Relaxed structures: P42/nmc HfO2(101) on F-43m CdTe(110)

4 cells of HfO2(101) on 3 of CdTe(110), with [10-1] along [001]; the film is strained by +4.2% and −2.9% in the plane and −0.4% along its normal. The learned potential PET-MAD placed the film on the substrate, for up to three pairs of terminations. DFT then relaxed up to 6 Å on each side of the interface, with the rest of the substrate held and the rest of the film rigid, and the same atoms of each slab alone.

The strained slab of P42/nmc HfO2(101) alone (56 Hf and 112 O atoms), relaxed in r2SCAN+rVV10:
168
Lattice="0 6.5269 0 -13.8457 0 0 0 0 33.6" pbc="T T F"
O -12.706 3.517 7.254
O -9.245 3.517 7.252
O -5.783 3.516 7.251
O -2.321 3.517 7.253
O -10.975 6.232 7.279
O -7.514 6.234 7.28
O -4.053 6.233 7.28
O -0.592 6.231 7.278
Hf -12.707 5.48 8.001
Hf -9.245 5.478 8
Hf -5.784 5.477 8
Hf -2.322 5.48 8.001
Hf -10.976 2.466 8.172
Hf -7.515 2.464 8.172
Hf -4.053 2.465 8.172
Hf -0.592 2.467 8.172
O -12.707 1.359 8.615
O -9.246 1.36 8.616
O -5.784 1.361 8.617
O -2.322 1.359 8.616
O -10.975 4.266 9.026
O -7.513 4.265 9.026
O -4.053 4.265 9.026
O -0.591 4.266 9.027
O -12.706 5.805 10.089
O -9.244 5.804 10.088
O -5.783 5.804 10.088
O -2.322 5.804 10.088
O -10.977 2.09 10.324
O -7.515 2.09 10.324
O -4.052 2.09 10.324
O -0.592 2.091 10.325
Hf -12.707 1.16 10.889
Hf -9.246 1.16 10.889
Hf -5.784 1.16 10.888
Hf -2.322 1.16 10.889
Hf -10.976 4.596 11.048
Hf -7.514 4.596 11.048
Hf -4.053 4.596 11.048
Hf -0.592 4.596 11.049
O -12.706 3.655 11.559
O -9.245 3.655 11.558
O -5.784 3.654 11.558
O -2.322 3.655 11.559
O -10.976 6.486 11.858
O -7.514 6.485 11.858
O -4.053 6.486 11.858
O -0.592 6.486 11.858
O -12.708 1.519 12.982
O -9.246 1.519 12.982
O -5.785 1.519 12.982
O -2.324 1.519 12.982
O -10.976 4.301 13.302
O -7.514 4.301 13.302
O -4.053 4.301 13.302
O -0.591 4.301 13.302
Hf -12.706 3.384 13.841
Hf -9.245 3.384 13.841
Hf -5.783 3.384 13.841
Hf -2.322 3.384 13.841
Hf -10.975 0.229 13.918
Hf -7.514 0.229 13.918
Hf -4.052 0.229 13.918
Hf -0.591 0.229 13.918
O -12.706 5.841 14.46
O -9.245 5.841 14.46
O -5.783 5.841 14.46
O -2.322 5.841 14.46
O -10.977 2.095 14.778
O -7.515 2.095 14.778
O -4.054 2.095 14.778
O -0.593 2.095 14.778
O -12.708 3.632 15.902
O -9.246 3.632 15.902
O -5.785 3.632 15.902
O -2.324 3.632 15.902
O -10.976 6.413 16.222
O -7.514 6.413 16.222
O -4.053 6.413 16.222
O -0.591 6.413 16.222
Hf -10.975 2.342 16.839
Hf -7.514 2.342 16.839
Hf -4.052 2.342 16.839
Hf -0.591 2.342 16.839
Hf -12.706 5.496 16.762
Hf -9.245 5.496 16.762
Hf -5.783 5.496 16.762
Hf -2.322 5.496 16.762
O -12.706 1.427 17.38
O -9.245 1.427 17.38
O -5.783 1.427 17.38
O -2.322 1.427 17.38
O -10.977 4.207 17.698
O -7.515 4.207 17.698
O -4.054 4.207 17.698
O -0.593 4.207 17.698
O -12.708 5.744 18.822
O -9.246 5.744 18.822
O -5.785 5.744 18.822
O -2.324 5.744 18.822
O -10.976 1.999 19.142
O -7.514 1.999 19.142
O -4.053 1.999 19.142
O -0.591 1.999 19.142
Hf -12.706 1.082 19.682
Hf -9.245 1.082 19.682
Hf -5.783 1.082 19.682
Hf -2.322 1.082 19.682
Hf -10.975 4.454 19.759
Hf -7.514 4.454 19.759
Hf -4.052 4.454 19.759
Hf -0.591 4.454 19.759
O -12.706 3.539 20.3
O -9.245 3.539 20.3
O -5.783 3.539 20.3
O -2.322 3.539 20.3
O -10.977 6.32 20.619
O -7.515 6.32 20.619
O -4.054 6.32 20.619
O -0.593 6.32 20.619
O -12.706 1.354 21.741
O -9.245 1.354 21.741
O -5.784 1.354 21.741
O -2.322 1.354 21.741
O -10.976 4.177 22.04
O -7.514 4.177 22.04
O -4.053 4.177 22.04
O -0.592 4.177 22.04
Hf -12.707 3.238 22.552
Hf -9.245 3.238 22.552
Hf -5.784 3.238 22.552
Hf -2.323 3.238 22.552
Hf -10.976 0.153 22.715
Hf -7.515 0.153 22.715
Hf -4.053 0.153 22.715
Hf -0.592 0.153 22.715
O -12.707 5.753 23.276
O -9.245 5.753 23.276
O -5.784 5.753 23.276
O -2.322 5.753 23.276
O -10.974 2.029 23.521
O -7.513 2.029 23.521
O -4.051 2.029 23.521
O -0.59 2.029 23.521
O -12.704 3.574 24.573
O -9.243 3.574 24.573
O -5.782 3.574 24.573
O -2.32 3.574 24.573
O -10.975 6.465 24.993
O -7.513 6.465 24.993
O -4.052 6.465 24.993
O -0.591 6.465 24.993
Hf -12.706 5.362 25.434
Hf -9.245 5.362 25.434
Hf -5.784 5.362 25.434
Hf -2.322 5.362 25.434
Hf -10.975 2.355 25.61
Hf -7.514 2.355 25.61
Hf -4.053 2.355 25.61
Hf -0.591 2.355 25.61
O -12.705 1.602 26.332
O -9.243 1.602 26.332
O -5.782 1.602 26.332
O -2.32 1.602 26.332
O -10.974 4.316 26.362
O -7.512 4.316 26.362
O -4.051 4.316 26.362
O -0.589 4.316 26.362
